Relaxed structures: P63/mmc Nb2AlC(0001) on Pbcn CaNb2O6(010)

10 cells of Nb2AlC(0001) on 1 of CaNb2O6(010), with [1-100] along [001]; the film is strained by −2.9% and −3.2% in the plane and +2.2% along its normal. The learned potential PET-MAD placed the film on the substrate, for up to three pairs of terminations. DFT then relaxed up to 6 Å on each side of the interface, with the rest of the substrate held and the rest of the film rigid, and the same atoms of each slab alone.

The interface (20 Al, 20 C, 14 Ca, 68 Nb and 84 O atoms), relaxed in r2SCAN+rVV10:
206
Lattice="5.2063 0 0 0 14.9812 0 0 0 46.08" pbc="T T F"
O 0.32 1.59 6.618
O 2.274 13.392 6.62
O 4.796 6.008 6.863
O 3.007 8.973 6.86
O 2.954 3.638 7.057
O 4.852 11.348 7.056
Nb 1.454 2.492 7.642
Ca 1.3 7.485 7.628
Nb 1.143 12.488 7.648
Ca 3.902 14.978 7.821
Nb 4.035 4.93 8.045
Nb 3.771 10.048 8.041
O 0.427 3.802 8.562
O 2.174 11.177 8.562
O 2.224 1.213 8.655
O 2.556 5.975 8.71
O 0.049 9.008 8.704
O 0.377 13.768 8.661
O 5.184 6.03 9.554
O 2.627 8.95 9.552
O 4.765 1.37 9.683
O 3.041 13.609 9.68
O 3.139 3.835 9.955
O 4.67 11.148 9.954
Nb 1.456 5.067 10.263
Nb 1.146 9.915 10.259
Ca 1.302 -0.001 10.465
Ca 3.904 7.488 10.78
Nb 4.148 2.488 10.937
Nb 3.663 12.495 10.936
O 0.608 3.67 11.294
O 1.998 11.311 11.291
O 2.091 6.205 11.479
O 0.514 8.775 11.476
O 2.679 1.481 11.645
O 5.131 13.501 11.646
O 0.059 1.481 12.422
O 2.544 13.5 12.422
O 4.716 6.162 12.574
O 3.093 8.819 12.574
O 3.25 3.636 12.824
O 4.56 11.345 12.824
Nb 1.562 2.472 13.107
Nb 1.041 12.509 13.107
Ca 1.302 7.491 13.32
Ca 3.905 0 13.613
Nb 4.165 5.018 13.826
Nb 3.644 9.963 13.826
O 0.647 3.854 14.11
O 1.956 11.127 14.11
O 2.113 1.329 14.359
O 0.49 13.652 14.359
O 2.663 6.01 14.511
O 5.147 8.972 14.511
O 0.059 6.01 15.29
O 2.544 8.972 15.29
O 4.716 1.329 15.442
O 3.093 13.652 15.442
O 3.25 3.854 15.692
O 4.56 11.127 15.692
Nb 1.562 5.018 15.975
Nb 1.041 9.963 15.975
Ca 1.302 0 16.188
Ca 3.905 7.491 16.482
Nb 4.165 2.472 16.695
Nb 3.644 12.509 16.695
O 0.647 3.636 16.978
O 1.956 11.345 16.978
O 2.113 6.162 17.227
O 0.49 8.819 17.227
O 2.663 1.481 17.379
O 5.147 13.5 17.379
O 0.059 1.481 18.159
O 2.544 13.5 18.159
O 4.716 6.162 18.311
O 3.093 8.819 18.311
O 3.25 3.636 18.56
O 4.56 11.345 18.56
Nb 1.562 2.472 18.843
Nb 1.041 12.509 18.843
Ca 1.302 7.491 19.056
Ca 3.905 0 19.35
Nb 4.165 5.018 19.563
Nb 3.644 9.963 19.563
O 0.647 3.854 19.846
O 1.956 11.127 19.846
O 2.113 1.329 20.096
O 0.49 13.652 20.096
O 2.663 6.01 20.248
O 5.147 8.972 20.248
O 0.059 6.003 21.019
O 2.467 8.934 20.973
O 4.705 1.279 21.261
O 3.161 13.719 21.263
O 3.238 3.806 21.377
O 4.64 11.185 21.395
Nb 1.554 4.948 21.658
Nb 1.048 10.004 21.742
Ca 1.31 14.951 21.941
Ca 3.861 7.496 22.104
Nb 4.133 2.469 22.468
Nb 3.741 12.545 22.487
O 2.121 11.26 22.61
O 0.583 3.678 22.705
O 2.135 6.073 22.916
O 0.228 9.04 23.105
O 2.651 1.444 23.216
O 5.185 13.564 23.3
O 2.861 8.823 23.767
O 0.088 1.638 23.987
O 2.551 13.332 23.955
O 4.507 6.51 24.133
O 3.194 3.623 24.187
O 4.72 11.377 24.224
Ca 1.296 7.455 24.453
Ca 3.857 0.017 24.556
Nb 1.563 2.601 24.762
Nb 3.937 9.755 24.861
Nb 1.128 12.343 24.861
Nb 4.243 4.977 25.057
O 0.838 4.366 25.288
O 2.325 10.909 25.572
O 2.535 1.308 26.066
O 5.199 8.704 26.072
O 2.544 7.275 26.296
O 5.148 14.868 26.287
Nb 0.81 10.313 27.425
Nb 3.313 11.772 27.417
Nb 0.858 1.276 27.532
Nb 0.813 4.257 27.459
Nb 0.77 13.331 27.503
Nb 3.394 2.779 27.556
Nb 3.432 5.807 27.573
Nb 0.888 7.317 27.608
Nb 3.52 8.716 27.55
Nb 3.453 14.829 27.593
C 2.566 10.284 28.723
C 5.129 11.785 28.713
C 5.166 2.799 28.785
C 2.559 4.286 28.807
C 5.185 5.794 28.82
C 2.541 13.289 28.769
C 2.566 1.302 28.871
C 2.567 7.308 28.919
C 0.001 8.807 28.854
C 5.147 14.809 28.895
Nb 1.687 2.8 30.115
Nb 4.31 4.298 30.094
Nb 1.697 5.779 30.136
Nb 1.708 8.83 30.134
Nb 4.291 10.314 30.064
Nb 1.679 11.79 30.052
Nb 4.276 13.267 30.099
Nb 1.695 14.773 30.146
Nb 4.297 1.319 30.155
Nb 4.32 7.297 30.158
Al 0.827 1.302 32.391
Al 3.43 2.8 32.391
Al 0.827 4.298 32.391
Al 3.43 5.796 32.391
Al 0.827 7.294 32.391
Al 3.43 8.792 32.391
Al 0.827 10.29 32.391
Al 3.43 11.789 32.391
Al 0.827 13.287 32.391
Al 3.43 14.785 32.391
Nb 4.297 1.304 34.664
Nb 1.694 2.802 34.664
Nb 4.297 4.3 34.664
Nb 1.694 5.798 34.664
Nb 4.297 7.296 34.664
Nb 1.694 8.794 34.664
Nb 4.297 10.293 34.664
Nb 1.694 11.791 34.664
Nb 4.297 13.289 34.664
Nb 1.694 14.787 34.664
C 2.561 1.303 35.954
C 5.164 2.801 35.954
C 2.561 4.299 35.954
C 5.164 5.798 35.954
C 2.561 7.296 35.954
C 5.164 8.794 35.954
C 2.561 10.292 35.954
C 5.164 11.79 35.954
C 2.561 13.288 35.954
C 5.164 14.786 35.954
Nb 0.828 1.302 37.228
Nb 3.431 2.8 37.228
Nb 0.828 4.298 37.228
Nb 3.431 5.796 37.228
Nb 0.828 7.294 37.228
Nb 3.431 8.792 37.228
Nb 0.828 10.29 37.228
Nb 3.431 11.789 37.228
Nb 0.828 13.287 37.228
Nb 3.431 14.785 37.228
Al 4.309 1.303 39.491
Al 1.706 2.801 39.491
Al 4.309 4.299 39.491
Al 1.706 5.797 39.491
Al 4.309 7.295 39.491
Al 1.706 8.793 39.491
Al 4.309 10.291 39.491
Al 1.706 11.789 39.491
Al 4.309 13.287 39.491
Al 1.706 14.786 39.491

The strained slab of P63/mmc Nb2AlC(0001) alone (20 Al, 20 C and 40 Nb atoms), relaxed in r2SCAN+rVV10:
80
Lattice="5.2063 0 0 0 14.9812 0 0 0 25.6" pbc="T T F"
Nb 0.803 1.265 6.835
Nb 3.406 2.763 6.838
Nb 0.803 4.261 6.837
Nb 3.406 5.76 6.837
Nb 0.803 7.258 6.837
Nb 3.406 8.756 6.837
Nb 0.803 10.254 6.837
Nb 3.406 11.752 6.836
Nb 0.803 13.25 6.837
Nb 3.406 14.748 6.838
C 2.535 1.265 8.073
C 5.14 2.763 8.073
C 2.536 4.262 8.073
C 5.139 5.759 8.073
C 2.536 7.258 8.073
C 5.139 8.756 8.073
C 2.536 10.254 8.073
C 5.139 11.752 8.073
C 2.536 13.25 8.073
C 5.14 14.748 8.073
Nb 4.271 1.265 9.37
Nb 1.668 2.763 9.37
Nb 4.271 4.261 9.37
Nb 1.668 5.76 9.37
Nb 4.271 7.258 9.37
Nb 1.668 8.756 9.37
Nb 4.271 10.254 9.37
Nb 1.668 11.752 9.37
Nb 4.271 13.25 9.37
Nb 1.668 14.748 9.37
Al 0.797 1.265 11.657
Al 3.4 2.763 11.657
Al 0.797 4.261 11.657
Al 3.4 5.759 11.657
Al 0.797 7.257 11.657
Al 3.4 8.755 11.657
Al 0.797 10.253 11.657
Al 3.4 11.751 11.657
Al 0.797 13.25 11.657
Al 3.4 14.748 11.657
Nb 4.268 1.267 13.929
Nb 1.665 2.765 13.929
Nb 4.268 4.263 13.929
Nb 1.665 5.761 13.929
Nb 4.268 7.259 13.929
Nb 1.665 8.757 13.929
Nb 4.268 10.255 13.929
Nb 1.665 11.754 13.929
Nb 4.268 13.252 13.929
Nb 1.665 14.75 13.929
C 2.531 1.266 15.219
C 5.134 2.764 15.219
C 2.531 4.262 15.219
C 5.134 5.76 15.219
C 2.531 7.258 15.219
C 5.134 8.757 15.219
C 2.531 10.255 15.219
C 5.134 11.753 15.219
C 2.531 13.251 15.219
C 5.134 14.749 15.219
Nb 0.798 1.265 16.494
Nb 3.401 2.763 16.494
Nb 0.798 4.261 16.494
Nb 3.401 5.759 16.494
Nb 0.798 7.257 16.494
Nb 3.401 8.755 16.494
Nb 0.798 10.253 16.494
Nb 3.401 11.751 16.494
Nb 0.798 13.249 16.494
Nb 3.401 14.748 16.494
Al 4.279 1.265 18.756
Al 1.676 2.764 18.756
Al 4.279 4.262 18.756
Al 1.676 5.76 18.756
Al 4.279 7.258 18.756
Al 1.676 8.756 18.756
Al 4.279 10.254 18.756
Al 1.676 11.752 18.756
Al 4.279 13.25 18.756
Al 1.676 14.748 18.756

The interface (20 Al, 20 C, 14 Ca, 68 Nb and 84 O atoms), relaxed in r2SCAN+rVV10:
206
Lattice="5.2063 0 0 0 14.9812 0 0 0 46.08" pbc="T T F"
O 0.32 1.59 6.568
O 2.274 13.392 6.57
O 4.796 6.008 6.814
O 3.007 8.973 6.81
O 2.954 3.638 7.008
O 4.852 11.348 7.007
Nb 1.454 2.492 7.593
Ca 1.3 7.485 7.578
Nb 1.143 12.488 7.598
Ca 3.902 14.978 7.771
Nb 4.035 4.93 7.995
Nb 3.771 10.048 7.991
O 0.427 3.802 8.512
O 2.174 11.177 8.512
O 2.224 1.213 8.605
O 0.377 13.768 8.611
O 2.556 5.975 8.661
O 0.049 9.008 8.654
O 5.184 6.03 9.505
O 2.627 8.95 9.502
O 4.765 1.37 9.633
O 3.041 13.609 9.63
O 3.139 3.835 9.905
O 4.67 11.148 9.905
Nb 1.456 5.067 10.213
Nb 1.146 9.915 10.21
Ca 1.302 -0.001 10.415
Ca 3.904 7.488 10.73
Nb 4.148 2.488 10.887
Nb 3.663 12.495 10.886
O 0.608 3.67 11.244
O 1.998 11.311 11.241
O 2.091 6.205 11.429
O 0.514 8.775 11.426
O 2.679 1.481 11.595
O 5.131 13.501 11.596
O 0.059 1.481 12.372
O 2.544 13.5 12.372
O 4.716 6.162 12.524
O 3.093 8.819 12.524
O 3.25 3.636 12.774
O 4.56 11.345 12.774
Nb 1.562 2.472 13.057
Nb 1.041 12.509 13.057
Ca 1.302 7.491 13.27
Ca 3.905 0 13.563
Nb 4.165 5.018 13.777
Nb 3.644 9.963 13.777
O 0.647 3.854 14.06
O 1.956 11.127 14.06
O 2.113 1.329 14.309
O 0.49 13.652 14.309
O 2.663 6.01 14.461
O 5.147 8.972 14.461
O 0.059 6.01 15.241
O 2.544 8.972 15.241
O 4.716 1.329 15.392
O 3.093 13.652 15.392
O 3.25 3.854 15.642
O 4.56 11.127 15.642
Nb 1.562 5.018 15.925
Nb 1.041 9.963 15.925
Ca 1.302 0 16.138
Ca 3.905 7.491 16.432
Nb 4.165 2.472 16.645
Nb 3.644 12.509 16.645
O 0.647 3.636 16.928
O 1.956 11.345 16.928
O 2.113 6.162 17.178
O 0.49 8.819 17.178
O 2.663 1.481 17.33
O 5.147 13.5 17.33
O 0.059 1.481 18.109
O 2.544 13.5 18.109
O 4.716 6.162 18.261
O 3.093 8.819 18.261
O 3.25 3.636 18.51
O 4.56 11.345 18.51
Nb 1.562 2.472 18.793
Nb 1.041 12.509 18.793
Ca 1.302 7.491 19.006
Ca 3.905 0 19.3
Nb 4.165 5.018 19.513
Nb 3.644 9.963 19.513
O 0.647 3.854 19.796
O 1.956 11.127 19.796
O 2.113 1.329 20.046
O 0.49 13.652 20.046
O 2.663 6.01 20.198
O 5.147 8.972 20.198
O 0.057 6.002 20.99
O 2.543 8.975 20.978
O 4.72 1.317 21.135
O 3.099 13.662 21.138
O 3.245 3.825 21.341
O 4.567 11.154 21.326
Nb 1.023 9.953 21.646
Nb 1.575 5.022 21.653
Ca 1.305 14.974 21.883
Ca 3.902 7.491 22.159
Nb 4.14 2.451 22.385
Nb 3.668 12.513 22.387
O 0.623 3.667 22.729
O 1.98 11.309 22.714
O 2.136 6.151 22.909
O 0.475 8.809 22.891
O 2.69 1.412 23.125
O 5.123 13.561 23.134
O 0.103 1.478 23.845
O 2.518 13.475 23.848
O 3.055 8.722 23.992
O 4.628 11.252 24.018
O 3.182 3.675 24.061
O 4.756 6.308 24.059
Nb 1.049 12.341 24.441
Nb 1.538 2.622 24.47
Ca 1.306 7.529 24.762
Ca 3.912 14.963 24.817
Nb 4.084 5.056 25.131
Nb 3.661 9.934 25.151
O 0.343 3.711 25.696
O 2.322 11.324 25.742
O 2.397 1.84 25.928
O 2.469 5.712 25.869
O 0.123 9.407 25.866
O 0.178 13.069 25.912
Al 0.08 3.793 27.59
Al 2.739 8.401 27.637
Al 2.541 11.395 27.625
Al 2.661 2.186 27.693
Al 2.552 5.491 27.674
Al 5.079 6.577 27.675
Al 0.14 9.688 27.659
Al 5.204 12.911 27.695
Al 5.183 0.787 27.782
Al 2.7 14.341 27.788
Nb 3.514 3.827 29.823
Nb 0.919 8.291 29.846
Nb 0.918 11.314 29.827
Nb 0.902 2.318 29.88
Nb 0.906 5.3 29.881
Nb 3.504 6.833 29.899
Nb 3.529 9.831 29.881
Nb 3.513 12.815 29.907
Nb 0.901 14.312 29.929
Nb 3.495 0.827 29.979
C 1.78 9.808 31.143
C 1.757 0.833 31.217
C 4.378 2.346 31.183
C 1.788 3.818 31.163
C 4.376 5.316 31.162
C 1.773 6.812 31.173
C 4.39 8.324 31.163
C 4.396 11.311 31.168
C 1.776 12.798 31.183
C 4.376 14.301 31.219
Nb 0.054 9.809 32.444
Nb 0.034 0.832 32.491
Nb 2.644 2.337 32.473
Nb 0.046 3.829 32.455
Nb 2.65 5.32 32.453
Nb 0.043 6.818 32.458
Nb 2.649 8.319 32.458
Nb 2.649 11.301 32.454
Nb 0.045 12.798 32.473
Nb 2.638 14.302 32.492
Al 3.516 0.824 34.741
Al 0.912 2.322 34.741
Al 3.516 3.82 34.741
Al 0.912 5.318 34.741
Al 3.516 6.816 34.741
Al 0.912 8.315 34.741
Al 3.516 9.813 34.741
Al 0.912 11.311 34.741
Al 3.516 12.809 34.741
Al 0.912 14.307 34.741
Nb 0.042 0.823 37.014
Nb 2.645 2.321 37.014
Nb 0.042 3.819 37.014
Nb 2.645 5.317 37.014
Nb 0.042 6.815 37.014
Nb 2.645 8.313 37.014
Nb 0.042 9.811 37.014
Nb 2.645 11.31 37.014
Nb 0.042 12.808 37.014
Nb 2.645 14.306 37.014
C 1.775 0.821 38.363
C 4.378 2.319 38.363
C 1.775 3.817 38.363
C 4.378 5.315 38.363
C 1.775 6.813 38.363
C 4.378 8.311 38.363
C 1.775 9.809 38.363
C 4.378 11.307 38.363
C 1.775 12.806 38.363
C 4.378 14.304 38.363
Nb 3.509 0.822 39.552
Nb 0.906 2.32 39.552
Nb 3.509 3.818 39.552
Nb 0.906 5.316 39.552
Nb 3.509 6.814 39.552
Nb 0.906 8.312 39.552
Nb 3.509 9.81 39.552
Nb 0.906 11.309 39.552
Nb 3.509 12.807 39.552
Nb 0.906 14.305 39.552

The strained slab of P63/mmc Nb2AlC(0001) alone (20 Al, 20 C and 40 Nb atoms), relaxed in r2SCAN+rVV10:
80
Lattice="5.2063 0 0 0 14.9812 0 0 0 25.6" pbc="T T F"
Al 0.051 0.772 6.84
Al 2.654 2.27 6.84
Al 0.051 3.769 6.841
Al 2.653 5.268 6.841
Al 0.051 6.766 6.84
Al 2.653 8.263 6.841
Al 0.051 9.761 6.84
Al 2.654 11.26 6.841
Al 0.051 12.758 6.841
Al 2.654 14.256 6.84
Nb 3.524 0.772 9.098
Nb 0.921 2.271 9.098
Nb 3.524 3.769 9.098
Nb 0.921 5.267 9.098
Nb 3.524 6.765 9.098
Nb 0.921 8.263 9.098
Nb 3.524 9.761 9.098
Nb 0.921 11.259 9.098
Nb 3.524 12.758 9.098
Nb 0.921 14.256 9.098
C 1.788 0.772 10.388
C 4.392 2.271 10.388
C 1.788 3.769 10.388
C 4.392 5.267 10.388
C 1.788 6.765 10.388
C 4.392 8.263 10.388
C 1.788 9.761 10.388
C 4.392 11.259 10.388
C 1.788 12.757 10.388
C 4.392 14.255 10.388
Nb 0.055 0.772 11.674
Nb 2.658 2.271 11.674
Nb 0.055 3.769 11.674
Nb 2.658 5.267 11.674
Nb 0.055 6.765 11.674
Nb 2.658 8.263 11.674
Nb 0.055 9.761 11.674
Nb 2.658 11.259 11.674
Nb 0.055 12.757 11.674
Nb 2.658 14.256 11.674
Al 3.527 0.772 13.947
Al 0.924 2.27 13.947
Al 3.527 3.768 13.947
Al 0.924 5.266 13.947
Al 3.527 6.764 13.947
Al 0.924 8.262 13.947
Al 3.527 9.761 13.947
Al 0.924 11.259 13.947
Al 3.527 12.757 13.947
Al 0.924 14.255 13.947
Nb 0.054 0.771 16.219
Nb 2.657 2.269 16.219
Nb 0.054 3.767 16.219
Nb 2.657 5.265 16.219
Nb 0.054 6.763 16.219
Nb 2.657 8.261 16.219
Nb 0.054 9.759 16.219
Nb 2.657 11.257 16.219
Nb 0.054 12.756 16.219
Nb 2.657 14.254 16.219
C 1.787 0.768 17.568
C 4.39 2.266 17.568
C 1.787 3.765 17.568
C 4.39 5.263 17.568
C 1.787 6.761 17.568
C 4.39 8.259 17.568
C 1.787 9.757 17.568
C 4.39 11.255 17.568
C 1.787 12.753 17.568
C 4.39 14.251 17.568
Nb 3.521 0.769 18.757
Nb 0.918 2.268 18.757
Nb 3.521 3.766 18.757
Nb 0.918 5.264 18.757
Nb 3.521 6.762 18.757
Nb 0.918 8.26 18.757
Nb 3.521 9.758 18.757
Nb 0.918 11.256 18.757
Nb 3.521 12.754 18.757
Nb 0.918 14.252 18.757
